Relaxed point defects in InWO4 (P2/c)

Each is one defect in a periodic cell, named by the atoms that it adds and removes. Nearby atoms may have rearranged, and its site needn't be the most stable one. Unless it was free, the lattice is the bulk crystal's, which may come from another functional.

One O vacancy (In16O63W16, net moment 2.8 μB), relaxed in r2SCAN:
95
Lattice="-0.3425 0 10.2674 -9.2761 0 -15.3052 0 -11.5066 0" pbc="T T T"
W -9.308 -10.53 -14.017
W -9.262 -5.064 -13.801
O -8.34 -0.609 -13.051
W -9.349 -6.586 -11.701
W -9.402 -0.974 -11.43
O -8.094 -7.828 -10.887
O -8.15 -2.148 -10.745
O -8.418 -10.908 -10.484
O -8.358 -5.143 -10.521
In -7.075 -7.572 -8.999
In -7.051 -1.858 -8.882
O -8.243 -9.322 -8.201
O -8.213 -3.62 -8.171
O -8.498 -6.347 -7.939
O -8.474 -0.564 -7.888
O -5.715 -10.952 -7.387
O -5.709 -5.197 -7.386
O -5.962 -7.931 -7.13
O -5.927 -2.183 -7.046
W -9.564 -6.71 -6.351
W -4.679 -0.981 -6.386
In -7.137 -9.633 -6.338
W -4.738 -6.759 -6.342
In -7.181 -3.973 -6.333
W -9.551 -0.981 -6.318
O -8.362 -7.893 -5.629
O -3.456 -7.929 -5.647
O -8.308 -2.165 -5.602
O -3.44 -2.164 -5.58
O -8.577 -10.912 -5.364
O -3.682 -10.922 -5.357
O -8.622 -5.215 -5.385
O -3.642 -5.208 -5.316
O -5.81 -6.313 -4.829
O -5.757 -0.578 -4.767
O -5.979 -9.347 -4.537
O -5.999 -3.59 -4.533
W -4.792 -10.492 -3.82
W -4.732 -4.753 -3.795
In -7.22 -1.869 -3.77
In -2.339 -1.795 -3.763
In -7.541 -7.163 -3.583
O -8.394 -9.382 -3.086
O -3.543 -9.333 -3.101
O -8.36 -3.724 -3.013
O -3.486 -3.594 -3.02
O -3.715 -6.332 -2.788
O -3.755 -0.544 -2.77
O -5.84 -5.213 -2.261
O -5.851 -10.918 -2.242
O -6.059 -7.92 -2.001
O -6.094 -2.183 -1.958
In -2.415 -9.685 -1.28
W -4.835 -6.768 -1.28
In -7.306 -9.647 -1.237
In -2.297 -3.973 -1.168
In -7.251 -3.92 -1.216
W -4.844 -0.987 -1.211
O -3.594 -7.95 -0.515
O -3.594 -2.18 -0.516
O -3.839 -10.945 -0.208
O -3.838 -5.208 -0.209
O -1.028 -6.402 0.292
O -5.924 -6.346 0.315
O -5.974 -0.583 0.314
O -1.026 -0.584 0.293
O -1.287 -9.379 0.538
O -6.195 -9.341 0.589
O -6.156 -3.593 0.607
O -1.286 -3.684 0.664
W -4.95 -10.54 1.334
In -2.522 -7.606 1.308
W -4.939 -4.795 1.335
In -2.414 -1.923 1.292
O -3.701 -9.344 2.064
O -3.758 -3.582 2.083
O -3.964 -6.34 2.357
O -3.91 -0.597 2.354
O -1.109 -10.912 2.864
O -1.352 -7.896 3.039
O -1.254 -5.08 2.989
O -1.407 -2.132 3.185
In -2.556 -9.64 3.863
In -2.658 -3.863 3.925
O -1.167 -6.291 5.372
O -1.206 -0.581 5.455
O -1.478 -9.332 5.691
O -1.457 -3.547 5.732
W -0.238 -4.777 6.316
W -0.22 -10.513 6.43
In -2.589 -7.514 6.38
O -1.32 -10.933 7.979
O -1.303 -5.2 7.967
O -1.534 -7.901 8.246
O -1.534 -2.166 8.294
